Relaxed point defects in GaInTe2 (C2/c)

Each is one defect in a periodic cell, named by the atoms that it adds and removes. Nearby atoms may have rearranged, and its site needn't be the most stable one. Unless it was free, the lattice is the bulk crystal's, which may come from another functional.

One In vacancy (Ga12In11Te24, charge -1), relaxed in r2SCAN+rVV10:
47
Lattice="-0.0017 -8.4656 -7.2858 8.5838 4.2328 -7.2537 8.5872 -4.2328 7.318" pbc="T T T"
In 8.622 -3.153 -12.728
Te 10.718 -5.197 -11.719
Te 6.453 -3.047 -10.466
In 7.227 -5.312 -8.984
In 9.952 -5.348 -9.009
Ga 7.4 -1.034 -9.047
Ga 9.835 -0.99 -9.034
Te 11.262 -3.038 -7.974
Te 11.184 -7.589 -7.763
Te 2.2 -7.279 -7.716
Te 5.979 -0.908 -6.775
Te 15.184 -5.37 -6.586
Te 5.865 -5.417 -6.492
In 7.202 -3.125 -5.45
In 9.965 -3.134 -5.457
Ga 7.38 1 -5.496
Ga 7.378 -7.391 -5.416
Ga 9.855 -7.433 -5.426
Ga 9.81 1 -5.445
Te 11.284 -5.421 -4.351
Te 2.816 -1.218 -4.368
Te 2.082 -5.393 -4.292
Te 11.204 -9.409 -4.155
Te 11.158 -0.902 -4.117
Te 6.041 -7.535 -3.089
Te 14.66 -3.345 -3.089
Te 6.097 0.928 -3.11
Te 5.955 -3.042 -2.887
Ga 7.414 -9.484 -1.856
Ga 9.839 -9.527 -1.857
In 1.404 -1.075 -1.905
In 7.254 -5.315 -1.78
In 10.002 -5.318 -1.81
In 15.838 -1.099 -1.832
Ga 7.379 -1.032 -1.807
Ga 9.836 -1.04 -1.792
Te 11.264 -3.03 -0.683
Te 11.136 -7.568 -0.512
Te 2.594 -3.28 -0.528
Te 6.118 -0.919 0.563
Te 5.926 -5.444 0.729
Te 15.079 -0.92 0.875
Ga 7.428 -7.367 1.842
Ga 9.863 -7.368 1.877
In 7.248 -3.196 1.882
In 10.007 -3.213 1.867
Te 5.925 -3.013 4.384

One In vacancy (Ga12In11Te24, charge -3), relaxed in r2SCAN+rVV10:
47
Lattice="-0.0017 -8.4656 -7.2858 8.5838 4.2328 -7.2537 8.5872 -4.2328 7.318" pbc="T T T"
In 8.62 -3.203 -12.667
Te 11.178 -5.363 -11.669
Te 6.038 -3.036 -10.275
In 9.985 -5.31 -9.167
In 7.241 -5.222 -9.075
Ga 7.364 -1.112 -9.096
Ga 9.811 -1.001 -9.111
Te 11.245 -3.031 -7.986
Te 11.137 -7.556 -7.785
Te 2.444 -7.261 -7.838
Te 6.087 -0.894 -6.729
Te 14.966 -5.288 -6.641
Te 5.919 -5.432 -6.537
In 9.958 -3.184 -5.47
Ga 7.416 1.09 -5.483
Ga 7.379 -7.381 -5.428
Ga 9.844 -7.431 -5.445
In 7.207 -3.151 -5.449
Ga 9.861 1.086 -5.394
Te 11.287 -5.444 -4.355
Te 2.756 -1.189 -4.379
Te 11.164 -9.382 -4.165
Te 2.353 -5.243 -4.219
Te 11.117 -0.958 -4.129
Te 6.062 -7.531 -3.11
Te 14.688 -3.346 -3.096
Te 6.135 0.941 -3.097
Te 5.944 -3.028 -2.889
In 1.402 -1.017 -1.861
Ga 9.842 -9.574 -1.824
Ga 7.405 -9.478 -1.789
In 7.242 -5.308 -1.789
In 9.995 -5.33 -1.811
Ga 9.839 -1.058 -1.79
Ga 7.383 -1.032 -1.802
In 15.833 -1.116 -1.737
Te 11.265 -3.047 -0.687
Te 11.106 -7.571 -0.499
Te 2.523 -3.293 -0.524
Te 6.109 -0.91 0.563
Te 5.95 -5.417 0.734
Te 14.754 -1.076 0.827
Ga 7.413 -7.426 1.814
Ga 9.852 -7.412 1.907
In 7.245 -3.173 1.896
In 10 -3.186 1.866
Te 5.957 -3.028 4.41

One In vacancy (Ga12In11Te24, charge -2, atomic moments summing to 0.6 μB), relaxed in r2SCAN+rVV10:
47
Lattice="-0.0017 -8.4656 -7.2858 8.5838 4.2328 -7.2537 8.5872 -4.2328 7.318" pbc="T T T"
In 8.619 -3.157 -12.722
Te 10.855 -5.259 -11.691
Te 6.31 -3.054 -10.393
Ga 7.391 -1.069 -9.059
In 7.225 -5.282 -8.993
In 9.957 -5.34 -9.048
Ga 9.831 -0.989 -9.046
Te 11.265 -3.038 -7.974
Te 11.178 -7.582 -7.767
Te 2.312 -7.266 -7.785
Te 6.005 -0.914 -6.761
Te 15.073 -5.313 -6.624
Te 5.866 -5.422 -6.491
In 9.961 -3.158 -5.465
In 7.2 -3.137 -5.453
Ga 7.385 1.016 -5.493
Ga 7.378 -7.378 -5.421
Ga 9.854 -7.434 -5.436
Ga 9.821 1.018 -5.42
Te 11.285 -5.432 -4.353
Te 2.797 -1.209 -4.374
Te 2.178 -5.323 -4.251
Te 11.194 -9.397 -4.166
Te 11.149 -0.935 -4.124
Te 6.048 -7.529 -3.103
Te 14.674 -3.354 -3.096
Te 6.11 0.934 -3.098
Te 5.962 -3.03 -2.883
Ga 9.842 -9.546 -1.854
In 1.403 -1.048 -1.891
Ga 7.409 -9.469 -1.829
In 7.247 -5.313 -1.782
In 9.999 -5.331 -1.81
In 15.835 -1.111 -1.803
Ga 7.388 -1.023 -1.803
Ga 9.847 -1.049 -1.792
Te 11.269 -3.045 -0.688
Te 11.132 -7.574 -0.513
Te 2.571 -3.274 -0.517
Te 6.122 -0.911 0.565
Te 5.932 -5.421 0.73
Te 14.959 -0.994 0.852
Ga 7.42 -7.385 1.822
Ga 9.858 -7.381 1.882
In 7.254 -3.183 1.886
In 10.013 -3.204 1.865
Te 5.94 -3.013 4.389

One Ga vacancy (Ga11In12Te24, charge -1), relaxed in r2SCAN+rVV10:
47
Lattice="-0.0017 -8.4656 -7.2858 8.5838 4.2328 -7.2537 8.5872 -4.2328 7.318" pbc="T T T"
Te 11.301 -5.418 -11.625
Te 6.042 -2.973 -10.222
Ga 7.656 -1.075 -9.195
In 7.299 -5.256 -9.085
In 10.05 -5.291 -9.062
Ga 10.072 -1.189 -8.946
Te 2.723 -7.13 -7.929
Te 11.482 -3.162 -7.854
Te 11.088 -7.589 -7.735
Te 6.209 -0.861 -6.921
Te 14.473 -5.171 -6.723
Te 5.955 -5.37 -6.576
In 15.748 -7.306 -5.557
Ga 7.314 -7.404 -5.453
In 7.259 -3.109 -5.483
Ga 7.464 1.067 -5.524
In 1.335 -7.393 -5.444
Ga 9.763 -7.403 -5.4
In 10.014 -3.186 -5.416
Ga 9.909 1.043 -5.439
Te 11.192 -5.469 -4.189
Te 2.626 -5.22 -4.089
Te 11.121 -0.935 -4.079
Te 10.925 -9.375 -4.012
Te 15.776 -3.317 -3.65
Te 6.153 0.984 -3.181
Te 5.991 -7.589 -3.147
Te 5.832 -2.951 -3.024
In 15.971 -1.024 -1.874
In 6.927 -5.271 -1.755
In 9.664 -5.247 -1.759
Ga 9.762 -1.061 -1.766
Ga 7.31 -1.047 -1.84
Ga 7.103 -9.643 -1.746
Ga 9.555 -9.594 -1.683
In 1.522 -0.978 -1.694
Te 11.137 -3.075 -0.643
Te 2.664 -3.301 -0.5
Te 10.459 -7.53 -0.184
Te 6.009 -0.865 0.492
Te 14.612 -1.242 0.642
Te 5.746 -5.466 0.723
In 7.016 -3.249 1.727
In 9.766 -3.144 1.882
Ga 9.639 -7.461 2.397
Te 11.188 -5.378 2.992
Te 5.809 -3.164 4.304

One Ga vacancy (Ga11In12Te24, charge -3), relaxed in r2SCAN+rVV10:
47
Lattice="-0.0017 -8.4656 -7.2858 8.5838 4.2328 -7.2537 8.5872 -4.2328 7.318" pbc="T T T"
Te 11.265 -5.448 -11.625
In 10.011 -5.276 -9.082
In 7.261 -5.243 -9.048
Ga 9.844 -1.119 -9.048
Ga 7.401 -1.031 -9.005
Te 2.707 -7.226 -7.967
Te 11.38 -3.07 -7.963
Te 11.105 -7.577 -7.805
Te 14.82 -5.089 -6.673
Te 6.031 -0.908 -6.68
Te 5.951 -5.4 -6.516
In 1.356 -7.379 -5.461
In 15.787 -7.384 -5.45
In 10.001 -3.193 -5.487
Ga 9.829 1.063 -5.47
Ga 7.389 -7.397 -5.426
Ga 9.84 -7.419 -5.439
In 7.247 -3.13 -5.413
Ga 7.368 1.074 -5.449
Te 11.29 -5.442 -4.353
Te 11.084 -9.401 -4.17
Te 2.237 -5.049 -4.194
Te 11.084 -0.924 -4.139
Te 15.049 -3.332 -3.163
Te 6.129 -7.573 -3.091
Te 6.141 0.953 -3.071
Te 14.55 -7.242 -2.856
Te 5.926 -3.03 -2.909
In 1.419 -0.999 -1.852
Ga 7.395 -9.582 -1.75
Ga 9.849 -9.473 -1.777
In 9.956 -5.396 -1.806
Ga 7.357 -1.064 -1.785
Ga 9.807 -1.104 -1.791
In 7.203 -5.305 -1.689
In 15.853 -1.1 -1.698
Te 11.235 -3.083 -0.717
Te 11.108 -7.555 -0.506
Te 2.531 -3.302 -0.541
Te 6.093 -0.889 0.56
Te 5.873 -5.406 0.738
Te 14.469 -1.225 0.795
Ga 8.706 -7.352 1.828
In 7.193 -3.241 1.818
In 9.942 -3.227 1.854
Te 11.183 -5.453 2.95
Te 5.964 -3.073 4.39

One Ga vacancy (Ga11In12Te24, charge -2, atomic moments summing to 0.6 μB), relaxed in r2SCAN+rVV10:
47
Lattice="-0.0017 -8.4656 -7.2858 8.5838 4.2328 -7.2537 8.5872 -4.2328 7.318" pbc="T T T"
Te 11.309 -5.464 -11.62
Te 5.956 -3.014 -10.154
In 10.03 -5.267 -9.089
In 7.279 -5.245 -9.046
Ga 7.416 -1.058 -8.994
Ga 9.859 -1.13 -9.028
Te 2.711 -7.22 -7.989
Te 11.396 -3.059 -7.939
Te 11.074 -7.583 -7.799
Te 6.035 -0.903 -6.688
Te 15.024 -5.059 -6.633
Te 5.961 -5.405 -6.523
In 1.389 -7.431 -5.464
In 9.987 -3.191 -5.474
Ga 7.372 1.083 -5.456
Ga 9.836 1.066 -5.463
Ga 7.385 -7.409 -5.415
Ga 9.85 -7.419 -5.417
In 15.819 -7.445 -5.416
In 7.227 -3.128 -5.393
Te 11.347 -5.432 -4.394
Te 2.195 -5.062 -4.208
Te 11.185 -9.35 -4.132
Te 11.084 -0.924 -4.138
Te 15.108 -3.34 -3.182
Te 6.095 -7.573 -3.095
Te 6.139 0.959 -3.082
Te 5.83 -2.988 -2.919
In 9.937 -5.318 -1.912
Ga 7.374 -9.609 -1.816
Ga 9.816 -9.512 -1.836
In 7.201 -5.244 -1.825
Ga 7.335 -1.066 -1.792
Ga 9.792 -1.11 -1.797
In 1.413 -1.01 -1.811
In 15.846 -1.085 -1.69
Te 11.229 -3.075 -0.708
Te 2.56 -3.318 -0.528
Te 10.747 -7.521 -0.396
Te 6.054 -0.872 0.549
Te 6.312 -5.53 0.798
Te 14.452 -1.218 0.788
Ga 8.648 -7.441 1.861
In 7.224 -3.127 1.853
In 9.963 -3.115 1.881
Te 10.923 -5.529 2.887
Te 5.905 -3.097 4.392

One Te vacancy (Ga12In12Te23, charge +2), relaxed in r2SCAN+rVV10:
47
Lattice="-0.0017 -8.4656 -7.2858 8.5838 4.2328 -7.2537 8.5872 -4.2328 7.318" pbc="T T T"
Te 11.271 -5.457 -11.622
In 7.184 -5.302 -9.062
In 9.936 -5.321 -9.112
Ga 9.974 -1.103 -9.069
Ga 7.556 -1.444 -8.828
Te 2.523 -7.315 -8.032
Te 11.28 -3.112 -7.933
Te 11.055 -7.56 -7.783
Te 6.075 -0.873 -6.756
Te 14.659 -5.112 -6.664
Te 5.854 -5.431 -6.563
In 1.364 -7.443 -5.444
Ga 7.321 -7.396 -5.445
Ga 9.776 -7.401 -5.436
In 7.155 -3.203 -5.382
In 9.902 -3.175 -5.436
Ga 9.803 1.048 -5.403
Ga 7.361 1.094 -5.415
In 15.804 -7.351 -5.302
Te 2.748 -1.181 -4.425
Te 11.226 -5.426 -4.338
Te 2.589 -5.199 -4.168
Te 11.09 -9.364 -4.142
Te 11.054 -0.932 -4.123
Te 5.993 -7.51 -3.111
Te 6.03 0.929 -3.106
Te 5.844 -3.015 -2.873
Te 14.438 -7.171 -2.817
In 1.476 -1.212 -1.929
Ga 7.3 -9.458 -1.847
Ga 9.751 -9.527 -1.843
In 7.179 -5.274 -1.811
In 9.924 -5.29 -1.823
Ga 9.764 -1.064 -1.786
Ga 7.315 -1.044 -1.784
In 15.934 -0.766 -1.578
Te 11.239 -3.04 -0.72
Te 11.068 -7.581 -0.543
Te 2.558 -3.36 -0.49
Te 6.027 -0.911 0.566
Te 5.929 -5.437 0.811
Te 14.496 -1.143 0.794
Ga 7.561 -7.366 1.462
In 9.965 -3.143 1.814
Ga 9.976 -7.441 1.882
In 7.225 -3.126 1.881
Te 5.854 -3.022 4.398

One Te vacancy (Ga12In12Te23, charge -2), relaxed in r2SCAN+rVV10:
47
Lattice="-0.0017 -8.4656 -7.2858 8.5838 4.2328 -7.2537 8.5872 -4.2328 7.318" pbc="T T T"
Te 11.267 -5.44 -11.608
In 7.088 -2.987 -11.447
In 6.981 -5.158 -9.548
Ga 7.41 -1.08 -9.514
In 9.778 -5.327 -9.119
Ga 9.871 -0.951 -9.121
Te 11.24 -3.061 -8.048
Te 11.098 -7.558 -7.774
Te 2.452 -7.275 -7.839
Te 6.199 -0.981 -7.018
Te 5.982 -5.423 -6.766
Te 14.725 -5.267 -6.499
In 7.258 -3.186 -5.592
Ga 7.384 1.013 -5.577
Ga 7.353 -7.387 -5.525
In 10.007 -3.178 -5.512
Ga 9.809 -7.423 -5.433
Ga 9.85 1.066 -5.442
In 1.114 -7.396 -5.255
Te 11.286 -5.463 -4.331
Te 2.661 -1.191 -4.348
Te 2.649 -5.13 -4.207
Te 11.046 -9.391 -4.063
Te 11.13 -0.945 -4.141
Te 6.102 0.732 -3.219
Te 6.065 -7.553 -3.138
Te 14.61 -3.174 -3.085
Te 5.983 -3.07 -3.009
Ga 7.416 -1.125 -1.854
In 7.226 -5.315 -1.849
In 9.965 -5.289 -1.818
In 1.348 -1.11 -1.801
Ga 9.862 -1.081 -1.787
Ga 7.281 -9.525 -1.68
Ga 9.726 -9.522 -1.726
In 15.777 -1.05 -1.625
Te 11.281 -3.059 -0.645
Te 11.077 -7.543 -0.503
Te 2.645 -3.278 -0.499
Te 6.098 -0.939 0.497
Te 5.968 -5.437 0.691
Te 14.682 -1.046 0.954
Ga 7.365 -7.419 1.86
Ga 9.832 -7.445 1.899
In 7.192 -3.172 1.891
In 9.939 -3.177 1.864
Te 5.906 -3.032 4.432

One Te vacancy (Ga12In12Te23, charge -4), relaxed in r2SCAN+rVV10:
47
Lattice="-0.0017 -8.4656 -7.2858 8.5838 4.2328 -7.2537 8.5872 -4.2328 7.318" pbc="T T T"
Te 11.106 -5.394 -11.53
In 5.958 -3.952 -9.587
In 8.97 -4.957 -9.337
Ga 7.299 -1.548 -9.194
Ga 9.754 -1.092 -8.997
Te 2.915 -7.28 -8.147
Te 11.22 -3.14 -7.993
Te 10.702 -7.288 -7.948
Te 6.126 -0.953 -6.658
Te 14.785 -5.228 -6.649
Te 5.943 -5.462 -6.455
In 1.254 -7.447 -5.718
Ga 9.776 -7.389 -5.483
In 9.97 -3.166 -5.503
Ga 9.868 1.097 -5.474
Ga 7.341 -7.37 -5.37
In 7.217 -3.231 -5.4
Ga 7.424 0.982 -5.421
In 15.728 -7.44 -4.857
Te 2.737 -1.233 -4.386
Te 11.3 -5.464 -4.344
Te 11.137 -9.363 -4.234
Te 2.491 -5.246 -4.156
Te 11.08 -0.928 -4.109
Te 6.166 -7.642 -2.971
Te 14.818 -3.445 -3.032
Te 6.541 1.057 -2.942
Te 5.915 -3.094 -2.839
Ga 9.955 -9.585 -1.829
In 10.002 -5.273 -1.825
In 1.511 -1.099 -1.796
Ga 7.386 -1.13 -1.809
Ga 9.811 -1.077 -1.754
Ga 7.492 -9.606 -1.7
In 7.247 -5.323 -1.737
In 15.931 -1.195 -1.699
Te 11.361 -3.042 -0.699
Te 11.162 -7.544 -0.524
Te 2.674 -3.34 -0.518
Te 6.138 -0.942 0.598
Te 6.001 -5.474 0.814
Te 14.624 -1.244 0.761
In 10.034 -3.206 1.804
Ga 7.451 -7.491 1.883
Ga 9.9 -7.498 1.878
In 7.288 -3.193 1.885
Te 6.056 -3.105 4.439

One Te vacancy (Ga12In12Te23, charge +1, atomic moments summing to 0.6 μB), relaxed in r2SCAN+rVV10:
47
Lattice="-0.0017 -8.4656 -7.2858 8.5838 4.2328 -7.2537 8.5872 -4.2328 7.318" pbc="T T T"
Te 11.292 -5.453 -11.595
In 7.189 -5.291 -9.068
In 9.94 -5.298 -9.098
Ga 9.95 -1.043 -9.078
Ga 7.517 -1.387 -8.927
Te 2.554 -7.318 -8.018
Te 11.245 -3.062 -7.922
Te 11.042 -7.545 -7.764
Te 6.072 -0.901 -6.791
Te 5.865 -5.423 -6.553
Te 14.772 -5.014 -6.515
In 15.804 -7.439 -5.47
Ga 7.384 1.084 -5.485
In 1.377 -7.438 -5.437
Ga 7.312 -7.394 -5.41
Ga 9.771 -7.385 -5.412
In 7.145 -3.188 -5.376
In 9.891 -3.143 -5.415
Ga 9.83 1.041 -5.389
Te 2.776 -1.118 -4.381
Te 11.206 -5.397 -4.32
Te 2.568 -5.163 -4.171
Te 11.106 -9.334 -4.128
Te 11.09 -0.932 -4.102
Te 6.043 0.962 -3.159
Te 6.02 -7.581 -3.063
Te 14.465 -7.217 -2.91
Te 5.841 -3.037 -2.861
In 15.706 -1.563 -2.339
In 1.321 -1.107 -1.917
Ga 9.807 -9.492 -1.787
In 9.892 -5.272 -1.801
Ga 7.295 -1.024 -1.812
Ga 9.755 -1.043 -1.79
Ga 7.354 -9.504 -1.716
In 7.148 -5.322 -1.742
Te 11.227 -3.018 -0.727
Te 11.065 -7.521 -0.485
Te 2.511 -3.291 -0.51
Te 14.701 -1.244 0.49
Te 6.028 -0.878 0.552
Te 5.931 -5.38 0.857
In 9.976 -3.12 1.821
Ga 9.93 -7.348 1.93
In 7.226 -3.071 1.898
Ga 7.444 -7.207 2.086
Te 6.024 -3.11 4.466

One Te vacancy (Ga12In12Te23, charge -1, atomic moments summing to 0.6 μB), relaxed in r2SCAN+rVV10:
47
Lattice="-0.0017 -8.4656 -7.2858 8.5838 4.2328 -7.2537 8.5872 -4.2328 7.318" pbc="T T T"
Te 11.292 -5.445 -11.666
In 7.122 -3.033 -11.633
In 7.087 -5.152 -9.457
Ga 7.419 -1.136 -9.431
In 9.88 -5.301 -9.183
Ga 9.896 -1.037 -9.168
Te 11.263 -3.077 -8.028
Te 2.498 -7.274 -7.903
Te 11.044 -7.537 -7.791
Te 6.183 -0.97 -6.978
Te 5.978 -5.395 -6.76
Te 14.725 -5.272 -6.484
Ga 7.33 -7.393 -5.506
In 7.247 -3.173 -5.539
In 9.994 -3.181 -5.492
Ga 7.376 1.023 -5.518
Ga 9.786 -7.409 -5.428
Ga 9.84 1.038 -5.438
In 1.182 -7.388 -5.337
Te 2.676 -1.187 -4.356
Te 11.279 -5.461 -4.334
Te 2.657 -5.135 -4.224
Te 11.045 -9.372 -4.083
Te 11.135 -0.946 -4.14
Te 6.067 0.803 -3.18
Te 6.054 -7.546 -3.115
Te 14.643 -3.252 -3.058
Te 5.95 -3.052 -2.982
In 7.218 -5.303 -1.823
In 9.959 -5.277 -1.82
In 1.343 -1.095 -1.832
Ga 7.379 -1.099 -1.838
Ga 9.829 -1.076 -1.805
Ga 7.285 -9.542 -1.687
Ga 9.733 -9.514 -1.746
In 15.774 -1.044 -1.614
Te 11.259 -3.034 -0.65
Te 11.072 -7.537 -0.512
Te 2.557 -3.319 -0.535
Te 6.08 -0.943 0.516
Te 5.954 -5.441 0.72
Te 14.666 -1.033 0.993
Ga 7.374 -7.415 1.869
Ga 9.841 -7.429 1.886
In 7.19 -3.177 1.906
In 9.937 -3.169 1.867
Te 5.883 -3.044 4.44

One Te vacancy (Ga12In12Te23, charge -3, atomic moments summing to 0.6 μB), loosely relaxed in r2SCAN+rVV10:
47
Lattice="-0.0017 -8.4656 -7.2858 8.5838 4.2328 -7.2537 8.5872 -4.2328 7.318" pbc="T T T"
In 9.382 -3.16 -12.442
Te 11.156 -5.396 -11.587
In 6.963 -5.083 -9.438
Ga 7.397 -1.198 -9.395
In 9.746 -5.33 -9.055
Ga 9.855 -0.918 -9.069
Te 11.252 -3.049 -8.03
Te 11.15 -7.578 -7.77
Te 2.353 -7.271 -7.784
Te 6.153 -0.999 -6.909
Te 5.963 -5.439 -6.683
Te 14.765 -5.206 -6.674
In 7.282 -3.204 -5.57
Ga 7.38 1.001 -5.571
Ga 7.413 -7.369 -5.539
In 10.034 -3.193 -5.492
Ga 9.843 1.076 -5.457
Ga 9.875 -7.431 -5.436
Te 11.348 -5.469 -4.326
Te 2.697 -1.183 -4.348
Te 2.556 -5.166 -4.209
Te 11.128 -9.409 -4.083
Te 11.131 -0.938 -4.144
In 15.256 -7.21 -4.029
Te 6.083 -7.523 -3.207
Te 6.166 0.775 -3.174
Te 14.661 -3.248 -3.138
Te 6.013 -3.064 -2.988
In 7.255 -5.324 -1.865
Ga 7.454 -1.105 -1.861
Ga 7.314 -9.467 -1.778
Ga 9.752 -9.525 -1.771
In 9.997 -5.311 -1.822
In 1.342 -1.098 -1.81
Ga 9.898 -1.089 -1.78
In 15.772 -1.108 -1.695
Te 11.322 -3.082 -0.67
Te 11.121 -7.557 -0.516
Te 2.688 -3.225 -0.486
Te 6.147 -0.918 0.488
Te 5.995 -5.403 0.678
Te 14.654 -1.137 0.857
Ga 7.384 -7.432 1.796
Ga 9.851 -7.432 1.885
In 7.248 -3.156 1.855
In 9.994 -3.174 1.853
Te 5.962 -3.026 4.379

One interstitial In atom (Ga12In13Te24, charge +1), relaxed in r2SCAN+rVV10:
49
Lattice="-0.0017 -8.4656 -7.2858 8.5838 4.2328 -7.2537 8.5872 -4.2328 7.318" pbc="T T T"
Te 10.869 -5.401 -11.576
Ga 9.647 -1.189 -9.132
Ga 7.21 -1.128 -9.106
In 7.018 -5.318 -8.996
In 9.754 -5.287 -8.959
Te 2.677 -7.299 -7.963
Te 11.185 -3.047 -7.984
Te 11.113 -7.506 -7.831
Te 5.909 -0.989 -6.756
Te 14.695 -5.076 -6.744
Te 5.789 -5.505 -6.448
In 1.219 -7.299 -5.54
In 9.835 -3.243 -5.5
In 15.664 -7.39 -5.401
Ga 7.478 -7.31 -5.374
Ga 9.939 -7.335 -5.426
In 7.085 -3.217 -5.412
Ga 7.067 1.017 -5.436
Ga 9.478 1.043 -5.43
Te 11.41 -5.341 -4.418
Te 2.831 -1.256 -4.312
Te 10.883 -0.922 -4.199
Te 11.245 -9.301 -4.114
Te 2.505 -5.215 -4.114
Te 6.162 -7.537 -3.07
Te 14.663 -3.32 -3.109
Te 5.944 0.868 -3.029
Te 14.35 -7.311 -2.886
Te 5.931 -3.09 -2.807
In 7.421 -5.302 -1.86
In 10.155 -5.296 -1.867
In 1.33 -0.969 -1.924
Ga 7.497 -9.458 -1.774
Ga 9.945 -9.489 -1.778
Ga 7.369 -1.071 -1.825
In 15.781 -1.101 -1.753
Ga 9.803 -1.036 -1.753
Te 11.38 -2.986 -0.781
Te 2.16 -3.34 -0.567
Te 11.226 -7.534 -0.464
Te 6.35 -0.932 0.643
Te 6.251 -5.408 0.727
Te 14.398 -1.169 0.718
In 4.297 -3.132 1.682
In 10.346 -3.154 1.834
Ga 7.497 -7.474 1.883
Ga 9.937 -7.424 1.884
In 7.638 -3.177 1.926
Te 6.091 -2.976 4.352

One interstitial In atom (Ga12In13Te24, charge +3), relaxed in r2SCAN+rVV10:
49
Lattice="-0.0017 -8.4656 -7.2858 8.5838 4.2328 -7.2537 8.5872 -4.2328 7.318" pbc="T T T"
Te 11.259 -5.501 -11.614
In 9.845 -5.406 -9.163
In 7.099 -5.252 -9.069
Ga 7.327 -1.108 -9.073
Ga 9.795 -0.991 -9.086
Te 2.647 -7.294 -8.018
Te 10.984 -3.102 -7.88
Te 11.043 -7.587 -7.834
Te 5.927 -0.799 -6.814
Te 5.735 -5.481 -6.587
Te 14.941 -5.067 -6.644
In 1.441 -7.43 -5.46
Ga 9.732 -7.439 -5.524
In 9.422 -3.199 -5.458
In 12.877 -3.107 -5.47
Ga 7.274 1.102 -5.461
Ga 9.733 1.095 -5.497
Ga 7.262 -7.357 -5.44
In 6.721 -3.122 -5.427
In 15.875 -7.445 -5.314
Te 11.041 -5.333 -4.411
Te 2.812 -1.133 -4.324
Te 11.106 -9.316 -4.181
Te 10.845 -1.025 -4.213
Te 2.633 -5.236 -4.091
Te 6.011 -7.531 -3.081
Te 14.894 -3.228 -3.142
Te 6.03 0.936 -3.11
Te 14.428 -7.211 -2.899
Te 5.751 -3.042 -2.781
Ga 7.428 -9.439 -1.864
In 7.246 -5.28 -1.932
In 1.418 -1.108 -1.852
Ga 9.891 -9.503 -1.809
Ga 9.718 -1.119 -1.761
Ga 7.255 -1.044 -1.796
In 9.986 -5.299 -1.748
In 15.848 -0.937 -1.678
Te 11.28 -3.02 -0.739
Te 11.231 -7.548 -0.551
Te 2.529 -3.342 -0.505
Te 6.031 -0.906 0.587
Te 6.296 -5.397 0.778
Te 14.461 -1.108 0.777
In 10.069 -3.16 1.819
Ga 7.767 -7.38 1.859
Ga 10.174 -7.433 1.876
In 7.32 -3.006 1.973
Te 5.934 -2.965 4.433

One interstitial In atom (Ga12In13Te24, charge -1), relaxed in r2SCAN+rVV10:
49
Lattice="-0.0017 -8.4656 -7.2858 8.5838 4.2328 -7.2537 8.5872 -4.2328 7.318" pbc="T T T"
Te 11.153 -5.43 -11.579
Ga 7.257 -1.065 -9.189
Ga 9.706 -1.072 -9.152
In 7.048 -5.382 -9.072
In 9.787 -5.301 -9.085
Te 2.627 -7.208 -7.974
Te 11.104 -3.018 -7.949
Te 10.889 -7.396 -7.574
Te 6.068 -0.955 -6.794
Te 14.695 -5.118 -6.714
Te 5.813 -5.557 -6.567
Ga 7.19 -7.875 -5.627
In 7.176 -3.305 -5.54
In 15.774 -7.386 -5.373
In 1.356 -7.334 -5.434
Ga 7.226 1.031 -5.41
Ga 9.649 1.112 -5.371
In 9.929 -3.225 -5.326
Ga 9.559 -6.975 -5.12
Te 11.642 -5.201 -4.321
Te 11.09 -9.098 -4.051
Te 2.678 -5.217 -4.068
Te 10.738 -0.845 -3.89
Te 5.893 -7.722 -3.147
In 7.774 -5.616 -3.1
Te 14.62 -3.234 -3.138
Te 5.979 0.77 -3.065
Te 5.959 -3.298 -2.983
Te 14.403 -7.303 -2.884
Ga 7.33 -9.531 -1.845
Ga 9.796 -9.434 -1.78
In 10.173 -5.189 -1.79
In 1.283 -0.921 -1.845
Ga 7.126 -1.287 -1.677
In 15.736 -1.07 -1.702
Ga 9.557 -0.952 -1.451
Te 2.257 -3.288 -0.552
Te 11.243 -2.88 -0.57
Te 11.137 -7.528 -0.429
Te 7.288 -5.423 0.327
Te 5.524 -1.371 0.458
Te 14.439 -1.171 0.824
In 4.384 -5.125 1.012
Ga 7.558 -7.535 1.896
In 7.278 -3.031 1.939
Ga 9.977 -7.485 1.972
In 10.015 -2.908 1.978
Te 11.222 -5.332 2.998
Te 5.832 -3.09 4.412

One interstitial In atom (Ga12In13Te24, charge -3), relaxed in r2SCAN+rVV10:
49
Lattice="-0.0017 -8.4656 -7.2858 8.5838 4.2328 -7.2537 8.5872 -4.2328 7.318" pbc="T T T"
Te 5.988 -3.168 -10.171
Ga 9.73 -1.214 -9.522
In 7.429 -5.424 -9.249
In 10.162 -5.215 -9.13
Ga 7.128 -1.092 -8.833
Te 2.656 -7.393 -8.047
Te 11.07 -7.571 -7.797
Te 10.923 -3.006 -7.599
Te 5.072 -0.942 -6.867
Te 6.183 -5.449 -6.656
Te 14.848 -5.267 -6.656
In 8.734 -0.928 -6.582
Ga 6.896 0.837 -5.634
In 6.829 -2.868 -5.51
Ga 7.513 -7.38 -5.393
Ga 9.972 -7.395 -5.377
In 1.635 -7.334 -5.39
In 16.034 -7.566 -5.29
Ga 9.514 1.873 -5.331
In 9.618 -3.372 -4.601
Te 11.637 -5.607 -4.37
Te 3.022 -5.098 -4.379
Te 3.14 -9.398 -4.232
Te 10.805 -0.581 -4.244
Te 11.166 -9.46 -4.141
Te 14.6 -3.353 -3.087
Te 5.919 0.897 -3.102
Te 6.206 -7.505 -3.046
Te 5.791 -3.088 -2.782
In 10.191 -5.39 -1.95
In 7.447 -5.23 -1.88
Ga 7.25 -1.054 -1.851
Ga 9.687 -0.97 -1.901
Ga 7.406 -9.588 -1.818
Ga 9.847 -9.627 -1.817
In 1.238 -1.14 -1.822
In 15.686 -1.131 -1.687
Te 11.164 -2.946 -0.828
Te 2.362 -3.352 -0.553
Te 11.145 -7.672 -0.535
Te 6.155 -0.877 0.602
Te 6.173 -5.529 0.698
Te 14.355 -1.091 0.792
In 9.978 -3.155 1.765
Ga 7.519 -7.529 1.942
Ga 9.984 -7.532 1.881
In 7.249 -3.184 1.863
Te 11.173 -5.405 2.996
Te 5.908 -3.073 4.366
